Relaxed structures: CaMgAsI

In CaMgAsI, one As atom in 8 was replaced by S or Ge. All runs used one cell of 32 atoms, in which the atoms and the lattice relaxed.

S substituting for As in CaMgAsI (Pmm2), 1 in 8, relaxed in PBEsol (GPAW):
{"group": "Fmm2", "cell": {"a": 17.966, "b": 18.775, "c": 13.445}, "sites": [["As", "4a", 0, 0, 0.9805], ["As", "8b", 0.25, 0.25, 0.481], ["As", "8c", 0, 0.2438, 0.4765], ["As", "8d", 0.2445, 0, 0.4738], ["Ca", "8c", 0, 0.1178, 0.373], ["Ca", "8c", 0, 0.127, 0.8745], ["Ca", "16e", 0.2496, 0.1267, 0.3672], ["I", "16e", 0.1219, 0.1224, 0.7064], ["I", "16e", 0.1226, 0.1234, 0.2074], ["Mg", "8d", 0.1247, 0, 0.5674], ["Mg", "8d", 0.1285, 0, 0.0564], ["Mg", "16e", 0.1243, 0.2495, 0.5609], ["S", "4a", 0, 0, 0.491]]}

Ge substituting for As in CaMgAsI (Pmm2), 1 in 8, spin-polarized, relaxed in PBEsol (GPAW):
{"group": "Fmm2", "cell": {"a": 18.111, "b": 18.429, "c": 13.728}, "sites": [["As", "4a", 0, 0, 0.9758], ["As", "8b", 0.25, 0.25, 0.4819], ["As", "8c", 0, 0.2402, 0.4769], ["As", "8d", 0.2486, 0, 0.9802], ["Ca", "8c", 0, 0.117, 0.3578], ["Ca", "8c", 0, 0.1295, 0.8703], ["Ca", "16e", 0.2466, 0.1254, 0.3685], ["Ge", "4a", 0, 0, 0.4946], ["I", "16e", 0.1255, 0.126, 0.2031], ["I", "16e", 0.1266, 0.1274, 0.7135], ["Mg", "8d", 0.1236, 0, 0.0592], ["Mg", "8d", 0.1301, 0, 0.569], ["Mg", "16e", 0.1245, 0.2455, 0.5608]]}
